Relaxed surfaces of Al6TeO12 (P-1)

Miller indices refer to the conventional cell with roughly a = 5.2 Å, b = 6.9 Å, c = 10.5 Å, alpha = 107.1°, beta = 94.5°, gamma = 108.3°. A slab's termination, or an adsorbate's site, needn't be the most stable one. Unless it was free, the lattice is the bulk crystal's, which may come from another functional.

A (102) slab (48 Al, 96 O and 8 Te atoms), relaxed in r2SCAN:
152
Lattice="6.7935 0 0 0.4313 15.6474 0 0 0 28.419" pbc="T T F"
O 6.642 0.722 7.135
O 4.845 14.526 7.655
Al 4.981 0.479 7.773
O 6.768 9.197 7.836
O 5.654 11.836 7.775
Al 1.404 0.796 7.943
O 3.249 1.351 7.878
O 1.052 6.437 8.068
Al 5.004 13.23 8.701
O 4.296 9.664 8.876
Te 6.044 10.47 8.936
O 1.16 2.207 9.007
Al 0.397 7.889 9.049
O 2.188 14.974 9.019
O 5.436 7.03 9.07
O 3.303 12.351 9.12
O 4.56 3.445 9.198
O 3.313 6.025 9.249
O 2.183 8.645 9.189
Al 1.703 13.272 9.24
O 6.662 4.449 9.324
Al 3.841 7.866 9.333
O 1.053 11.378 9.341
Al 3.013 2.443 9.378
Al 2.647 10.38 9.374
O 5.539 0.874 9.488
Al 4.994 5.251 9.451
Te 1.507 5.393 9.516
Al 6.242 2.581 9.556
O 6.75 13.674 9.604
O 6.552 9.212 10.369
O 5.457 11.684 10.435
O 2.259 3.979 10.487
O 4.471 14.227 10.586
Al 6.181 15.135 10.582
O 3.108 1.307 10.738
O 0.888 6.724 10.662
Al 2.926 15.32 10.653
Al 3.714 12.32 11.035
O 3.047 10.642 11.085
O 1.994 13.259 11.141
O 3.91 7.998 11.207
Al 6.982 12.419 11.166
O 5.075 5.366 11.291
O 0.586 0.128 11.362
O 6.225 2.697 11.391
Al 6.733 9.434 12.141
O 6.511 13.831 12.207
Al 3.262 9.39 12.294
O 0.555 11.12 12.331
O 5.031 0.519 12.392
O 2.684 5.861 12.366
Al 3.385 1.522 12.548
O 3.853 3.284 12.508
Te 4.37 6.645 12.471
O 1.561 8.542 12.535
Al 2.176 4.038 12.553
Al 5.577 4.027 12.587
O 0.501 4.83 12.579
Al 0.966 6.599 12.592
O 3.181 15.175 12.558
Te 6.755 1.428 12.717
O 1.655 2.237 12.74
O 4.245 12.559 12.734
O 6.086 7.559 12.786
Al 1.505 14.336 12.807
Al 4.805 14.284 12.818
O 5.077 9.86 12.904
O 4.93 5.39 13.8
O 3.752 7.943 13.779
O 2.784 10.385 13.848
O 0.432 0.048 13.921
O 6.036 2.735 13.906
Al 4.481 11.257 13.949
Al 1.209 11.387 13.981
O 1.78 13.068 14.004
O 1.313 6.806 14.415
Al 1.885 8.486 14.438
O 3.42 1.491 14.513
O 2.23 4.178 14.498
Al 5.406 8.617 14.47
O 0.309 9.489 14.571
O 6.135 11.93 14.64
O 4.957 14.483 14.619
O 4.809 10.014 15.515
Al 1.588 5.538 15.612
Al 5.081 5.589 15.601
O 3.8 12.314 15.633
O 1.007 1.99 15.679
Te 2.7 2.798 15.702
O 5.642 7.315 15.685
Al 3.879 0.199 15.832
Al 2.128 13.275 15.827
O 2.592 15.044 15.84
Al 0.486 0.188 15.866
O 5.603 0.942 15.911
Al 6.07 2.704 15.871
O 6.706 4.699 15.861
O 1.533 11.332 15.884
Te 5.517 13.228 15.948
O 4.424 3.708 16.027
O 2.538 8.754 16.088
Al 6.625 10.483 16.125
O 0.409 14.013 16.053
O 3.376 6.043 16.212
Al 3.154 10.44 16.278
O 3.23 1.529 17.028
O 2.076 4.098 17.057
O 4.812 14.508 17.128
O 5.977 11.875 17.212
O 1.099 6.614 17.278
Al 2.905 7.455 17.253
O 6.84 9.232 17.334
Al 6.173 7.554 17.384
O 6.347 2.919 17.681
Al 0.168 4.554 17.766
Al 3.706 4.738 17.837
O 5.416 5.647 17.834
O 2.205 13.15 17.757
O 0.403 0.248 17.932
O 4.43 8.19 17.984
O 3.335 10.661 18.05
O 3.137 6.2 18.816
Al 3.213 1.645 18.863
O 3.917 3.353 18.931
Te 1.587 14.481 18.903
Al 6.443 1.783 19.041
Al 0.446 9.493 19.045
Al 4.893 14.623 18.968
O 2.041 8.495 19.078
Al 6.045 12.007 19.086
O 3.225 15.425 19.095
O 4.895 0.782 19.221
Al 1.39 6.601 19.18
O 0.91 11.229 19.23
O 6.574 13.849 19.17
O 6.584 7.523 19.3
O 4.451 12.843 19.349
O 1.502 2.019 19.412
O 0.905 4.9 19.4
Al 2.696 11.985 19.37
Te 3.843 9.403 19.483
O 5.591 10.209 19.543
Al 4.883 6.644 19.718
O 2.042 13.437 20.351
O 6.206 2.876 20.541
Al 1.258 3.43 20.476
Al 4.475 3.748 20.646
O 4.233 8.038 20.644
O 3.119 10.677 20.583
O 5.042 5.347 20.764
O 2.813 3.504 21.284

A (101) slab (36 Al, 72 O and 6 Te atoms), relaxed in r2SCAN with the first 52 atoms held:
114
Lattice="6.7935 0 0 -1.2526 12.2364 0 0 0 28.495" pbc="T T F"
O 3.439 4.646 11.361
O -0.102 8.072 11.74
O 3.391 9.465 11.759
O 1.336 0.609 12.004
Te 2.706 6.216 12.13
O 4.539 2.131 12.221
O 4.428 7.187 12.233
O 1.017 5.435 12.298
Al 6.087 6.192 12.309
Al 2.81 11.085 12.407
Al -0.504 11.228 12.422
O 1.097 10.213 12.563
O 5.604 4.521 12.852
O 4.43 11.933 12.902
Al 0.489 3.752 13.002
Al 3.886 3.752 13.002
O 2.089 7.808 13.102
O 2.167 2.983 13.153
O 5.422 9.528 13.441
Al 0.23 8.513 13.582
Al 3.709 8.656 13.597
Al 1.685 1.313 13.696
O -0.039 2.07 13.706
O 3.344 0.317 13.771
O 3.233 5.374 13.783
Te 5.065 1.289 13.875
O -0.358 6.896 14.001
O 3.128 10.276 14.245
O -0.172 11.669 14.264
O 4.332 2.858 14.643
Al 4.938 10.907 14.748
O 0.573 4.403 14.833
Al 1.442 10.862 14.79
O 3.983 7.725 15.111
O 0.852 9.188 15.125
O 5.515 0.274 15.403
Al 3.393 6.051 15.446
Al -0.103 6.006 15.488
O 1.756 1.818 15.593
O 5.007 5.244 15.971
O 1.707 6.637 15.991
O 5.193 10.017 16.235
Te 1.022 3.388 16.361
O 6.126 2.607 16.53
Al 4.403 3.364 16.54
O 2.744 4.359 16.465
O 1.602 11.539 16.453
Al 1.127 8.257 16.639
Al 4.605 8.4 16.654
O -0.587 7.385 16.795
O 3.92 1.693 17.083
O 2.746 9.105 17.134
O 4.987 7.388 7.052
Te 4.235 9.021 7.61
O 2.36 8.142 7.868
O 6.075 4.814 8.01
O -0.661 9.938 8.069
Al 0.697 8.814 8.409
Al 5.345 6.484 8.563
O 0.334 7.133 8.665
O 3.667 5.638 8.802
Al 2.079 6.534 8.823
O 3.71 10.953 8.752
O 0.478 12.119 9.242
O 1.58 4.717 9.264
Al 5.512 11.388 9.3
O 4.675 8.191 9.432
Al 2.067 11.285 9.489
Al 3.27 4.009 9.649
O 4.956 3.193 9.713
Te -0.226 4.203 9.672
O 1.429 9.659 9.791
O 6.289 0.873 9.867
O 2.856 2.229 9.932
Al 1.3 1.324 10.38
Al 4.625 1.512 10.501
O 5.901 5.742 10.471
O 2.218 7.187 10.59
O 5.675 10.498 10.874
O 2.658 12.097 10.924
O 0.49 3.066 10.994
Al 5.032 8.846 11.088
Al 1.604 8.821 11.331
Al 2.201 0.88 17.304
O 0.386 4.996 17.306
Al 5.615 0.977 17.434
O 0.477 0.162 17.487
O 3.758 6.733 17.653
Al 5.292 5.65 17.835
Al 2.036 5.856 17.778
Al 5.555 10.703 17.81
O 1.54 2.522 17.996
O 0.354 9.699 18.035
O 3.9 11.462 18.05
O 4.675 4.082 18.234
Te 2.164 10.712 18.184
O 1.425 7.462 18.432
O 4.936 8.868 18.553
Al -0.278 7.972 18.744
O 1.398 12.221 18.876
O 5.383 1.695 19.109
Al 3.198 8.133 19.095
O 2.252 4.91 19.231
O 6.024 6.384 19.36
Al 1.626 3.277 19.617
O 2.525 9.701 19.68
Al 4.72 3.199 19.81
O -0.064 3.521 20.159
O 3.091 2.682 20.332
O 3.36 7.198 20.52
Al -0.416 5.208 20.715
Al 2.903 5.574 20.784
O 4.603 4.747 20.963
O 1.186 5.453 21.461

A (100) slab (36 Al, 72 O and 6 Te atoms), relaxed in r2SCAN:
114
Lattice="6.7935 0 0 -2.9365 10.3161 0 0 0 31.5302" pbc="T T F"
O 0.007 1.182 6.928
Te 0.419 1.006 8.642
O 2.253 1.951 8.704
O 4.847 6.492 8.658
O -1.714 9.656 8.817
O 3.477 4.239 8.9
O -0.062 3.02 9.01
O 1.286 5.624 9.063
O 5.401 0.351 9.255
Al 1.712 3.744 9.261
Al 3.304 5.967 9.296
Al 3.672 1.097 9.43
Al 5.083 3.672 9.507
Al -0.433 6.258 9.493
O 0.434 9.997 10.367
O 4.368 2.375 10.451
O -1.064 4.922 10.538
Al -1.363 9.456 10.597
O 0.899 0.94 10.724
O -0.521 7.641 10.664
Al 2.177 9.619 10.826
O 1.821 3.605 11.062
O 3.106 6.143 11.059
O 3.764 8.775 11.058
Al 1.186 2.18 11.95
O 1.664 8.233 12.025
Al 2.445 4.885 12.142
O 5.195 0.529 12.184
Al 4.549 2.271 12.211
Al -0.971 4.775 12.298
Al 3.371 7.493 12.309
O -0.437 3.01 12.352
O 0.636 5.754 12.364
Te -0.04 7.622 12.521
O -0.856 9.324 12.58
O 4.061 4.041 12.72
O 2.814 1.738 12.847
O -1.738 6.656 12.826
O 2.796 6.073 13.632
O 0.559 1.117 13.678
O 1.576 3.795 13.854
O 3.437 8.778 13.879
Te 5.644 0.198 13.996
Al 2.213 0.241 14.118
O 5.015 2.053 14.2
O -0.722 4.784 14.233
Al -0.117 3.031 14.301
O 0.415 7.316 14.342
Al 3.113 2.891 14.378
Al 1.106 5.589 14.402
O 1.006 9.869 14.418
Al 4.377 5.525 14.459
O -1.196 9.265 15.317
O 2.566 1.559 15.399
O 3.79 4.146 15.467
O 4.549 6.837 15.691
O 6.159 0.106 15.839
Al 0.489 8.629 15.765
Al 3.886 8.629 15.765
O 0.124 2.796 16.063
O 1.348 5.383 16.132
O 2.174 7.993 16.213
Al 2.808 1.353 17.128
Al 6.331 1.417 17.071
O -0.028 7.389 17.113
Al 4.031 3.912 17.229
Al 0.802 4.052 17.153
O 0.563 9.942 17.188
O 4.637 2.158 17.297
O -1.1 4.889 17.33
Al 1.702 6.701 17.412
Te -1.729 6.744 17.534
O 2.339 3.147 17.676
O 4.334 8.48 17.651
O 1.119 0.869 17.899
O 3.355 5.825 17.852
O 5.652 0.286 18.704
O 1.101 5.204 18.683
O -0.146 2.901 18.811
O 1.834 7.935 18.951
Te 1.018 9.636 19.01
O 3.279 1.188 19.166
Al 4.885 2.167 19.232
O 4.352 3.932 19.178
Al -2.393 9.765 19.221
Al -0.635 4.671 19.319
O -1.281 6.413 19.346
Al 1.47 2.057 19.389
O -0.686 9.025 19.505
Al 2.729 4.762 19.58
O 0.808 0.799 20.471
O 2.094 3.337 20.468
O 4.008 8.483 20.472
Al -1.199 7.639 20.704
O 3.016 6.002 20.807
Al 2.341 7.802 20.933
O 1.499 9.617 20.866
O 4.978 2.02 20.993
O -0.454 4.567 21.08
O 0.544 7.261 21.163
Al 4.348 0.684 22.037
Al 5.625 3.27 22.023
Al 0.242 5.845 22.101
Al 0.611 0.975 22.234
Al 2.202 3.198 22.269
O -1.486 6.591 22.276
O 2.629 1.318 22.467
O 3.977 3.922 22.52
O 0.438 2.704 22.631
O 2.692 7.602 22.713
O 1.661 4.991 22.826
O 5.861 0.45 22.873
Te 3.496 5.936 22.888
O 3.907 5.76 24.602

A (010) slab (24 Al, 48 O and 4 Te atoms), relaxed in r2SCAN with the first 28 atoms held:
76
Lattice="5.3609 0 0 0.7008 10.703 0 0 0 26.8521" pbc="T T F"
O 4.836 2.954 11.202
Al 3.227 2.004 11.537
O 3.324 9.356 11.483
O 3.831 5.355 11.591
O 1.618 1.053 11.872
Al 1.956 8.351 11.987
O 0.955 5.262 12.203
Al 4.887 9.518 12.257
O 4.303 0.66 12.443
O 5.343 7.627 12.498
Al 4.686 4.106 12.683
O 3.224 3.081 13.044
O 2.621 7.274 13.26
Te 0.542 0.967 13.398
O 1.365 9.709 13.398
O 0.533 2.852 13.592
Al 1.289 6.185 13.806
O 4.749 5.403 14.12
Al 4.221 7.465 14.059
O 4.382 9.294 14.161
O 2.126 1.095 14.491
Al 2.16 3.005 14.602
O 2.194 4.916 14.714
O 0.638 7.42 15.044
O 4.932 0.608 15.085
Al 0.799 9.249 15.146
Al 3.732 10.529 15.399
O 3.786 3.159 15.613
O 4.518 5.062 7.084
O 1.553 3.719 7.919
Al 0.577 5.531 7.914
Al 3.348 4.246 8.045
O 1.281 7.129 7.975
O 5.117 9.974 8.076
O 4.308 2.731 8.512
Al 4.32 0.778 8.807
Al 5.877 8.63 8.86
O 2.296 9.121 9.02
Al 2.8 7.375 9.121
O 2.908 5.51 9.158
O 0.653 1.175 9.368
Te 0.569 3.074 9.592
O 4.573 7.511 9.633
O 0.334 5.011 9.678
O 3.153 0.873 10.067
Al 2.41 10.425 10.303
O 2.155 3.352 10.587
O 1.762 7.045 10.694
Al 2.272 5.242 10.851
Al 5.191 6.434 10.998
O 0.817 9.51 10.954
Te 3.791 5.062 15.769
O 3.654 6.982 15.803
O 2.377 9.483 16.021
O 1.106 2.858 16.262
Al 4.913 1.928 16.463
O 5.014 9.162 16.778
O 3.303 0.913 16.901
O 5.358 5.348 16.86
Al 5.325 7.26 16.985
O 2.675 4.926 17.306
Al 2.921 8.549 17.455
O 0.299 0.659 17.626
Al 1.093 3.97 17.683
O 1.512 7.494 17.887
Al 1.922 0.862 18.043
O 4.805 3.116 18.138
Al 4.912 10.485 18.119
O 3.976 7.28 18.284
Al 2.576 6.214 18.576
O 3.209 9.941 18.566
O 2.106 2.496 18.823
O 1.223 5.034 19.264
O 4.082 0.889 19.645
Te 3.811 2.743 19.698
O 2.597 4.992 19.909

A (01-1) slab (48 Al, 96 O and 8 Te atoms), relaxed in r2SCAN:
152
Lattice="10.7217 0 0 -2.5261 10.6425 0 0 0 26.5907" pbc="T T F"
O 3.039 6.515 7.728
O -1.883 9.355 7.767
O 0.007 6.091 7.886
O 8.326 6.476 7.932
O 3.551 9.253 7.868
O 9.754 0.747 8.005
O 1.697 1.502 8.04
O 7.026 1.481 8.131
O 2.481 3.794 8.099
O 5.357 5.991 8.086
Al 4.415 7.625 8.132
Al 7.098 9.638 8.061
O 4.372 0.734 8.193
O 7.74 3.982 8.163
Al -1.036 7.683 8.156
O -0.528 3.393 8.305
Al 3.895 4.922 8.335
Al 9.369 4.982 8.286
Al 1.476 6.926 8.332
O 0.619 8.477 8.333
O 5.962 8.482 8.263
Al 8.762 2.258 8.442
O 4.873 3.385 8.41
Al 3.478 2.239 8.506
Al 6.919 5.721 8.846
Te 5.897 0.068 9.02
Te 0.779 0.295 9.109
Al 1.081 3.251 9.119
Al 6.418 3.004 9.187
O 7.629 9.775 9.934
O 4.405 7.7 9.96
O -0.974 7.798 9.965
O 9.027 5.203 10.144
O 1.763 7.155 10.128
O 5 10.309 10.088
O 2.927 2.323 10.213
O 8.292 2.391 10.156
O 3.619 5.169 10.159
O 7.089 7.103 10.182
Al 0.706 8.794 10.202
O -0.334 10.381 10.197
O 0.439 1.732 10.293
O 6.562 4.469 10.345
Al 5.926 8.661 10.291
O 2.331 9.752 10.332
O 5.904 1.629 10.4
O 1.19 4.338 10.524
Al 2.881 3.803 11.244
Al 8.31 3.829 11.241
Te 3.309 6.75 11.166
Te 8.699 6.818 11.162
Al 7.647 1.051 11.341
Al 2.361 1.121 11.531
O 4.525 3.548 11.98
O 0.744 8.784 12.025
O 9.252 0.768 12.073
O 9.872 3.537 12.059
Al 5.861 4.72 12.099
Al 0.47 4.759 12.136
O 4.946 6.3 12.143
O -0.428 6.35 12.148
O 6.122 8.77 12.052
O 3.922 0.78 12.205
Al -0.114 1.931 12.336
Al 5.271 1.942 12.283
O 7.736 5.577 12.331
O 3.385 8.249 12.342
O 8.72 8.314 12.338
Al 2.261 9.814 12.259
O 1.791 2.745 12.43
O 7.126 2.905 12.364
O 2.321 5.614 12.375
Al 7.56 9.827 12.377
O 0.97 0.336 12.561
O 6.388 0.366 12.584
Al 4.961 7.747 13.325
Al -0.332 7.857 13.265
O 0.767 4.596 14.007
O 6.185 4.626 14.03
O 0.028 2.056 14.226
O 5.363 2.216 14.161
Al 7.79 5.777 14.214
O 1.244 7.356 14.249
O 2.307 9.991 14.216
Al 1.884 3.02 14.308
Al 7.268 3.031 14.255
Al 2.368 5.79 14.332
O 6.63 7.291 14.252
O 7.614 10.027 14.26
O 3.232 4.182 14.386
O -0.317 9.304 14.448
O 5.056 9.254 14.443
Al 1.293 0.241 14.491
Al 6.685 0.203 14.455
O 8.005 1.425 14.532
O 8.624 4.194 14.518
O -1.493 6.834 14.539
O 2.629 1.414 14.611
O 3.884 6.821 14.566
Al 4.794 3.841 15.059
Al -0.493 3.911 15.25
Al 4.273 1.159 15.346
Al 9.567 1.132 15.35
Te 6.651 8.787 15.429
Te 1.32 8.854 15.425
O 5.964 0.624 16.067
O 0.592 0.493 16.245
O 1.25 3.333 16.191
O 6.716 3.229 16.298
O 2.297 5.852 16.259
Al -1.297 6.943 16.3
O 4.228 2.638 16.378
O 9.584 2.571 16.434
O 4.962 5.223 16.394
Al 3.923 6.81 16.389
O 8.261 8.502 16.408
O 1.01 10.435 16.432
O 6.323 10.401 16.447
O -0.372 5.295 16.503
O 2.865 8.449 16.463
O 5.603 7.806 16.626
O 0.223 7.904 16.63
O 7.721 5.829 16.656
Al 0.737 1.958 17.404
Al 6.073 1.711 17.471
Te 6.376 4.666 17.481
Te 1.258 4.894 17.571
Al -2.29 9.883 17.745
Al 3.677 2.722 18.085
Al 9.115 2.704 18.149
O 2.282 1.577 18.18
Al 3.26 0.04 18.256
O 7.682 1.568 18.286
O -1.333 7.122 18.328
O 4.01 7.127 18.257
Al 3.153 8.679 18.259
Al 5.981 10.622 18.305
O 10.136 0.98 18.428
O 2.783 4.227 18.398
Al 5.665 7.921 18.435
O 4.673 1.168 18.492
O 0.128 3.48 18.46
Al 8.252 5.966 18.53
Al 0.214 7.979 18.459
O -0.729 9.613 18.505
O 5.457 3.46 18.551
O 8.123 4.214 18.585
O 1.078 6.352 18.723
O 7.024 9.128 18.659
O 4.622 9.513 18.705
O 6.512 6.249 18.823
O 1.59 9.09 18.863
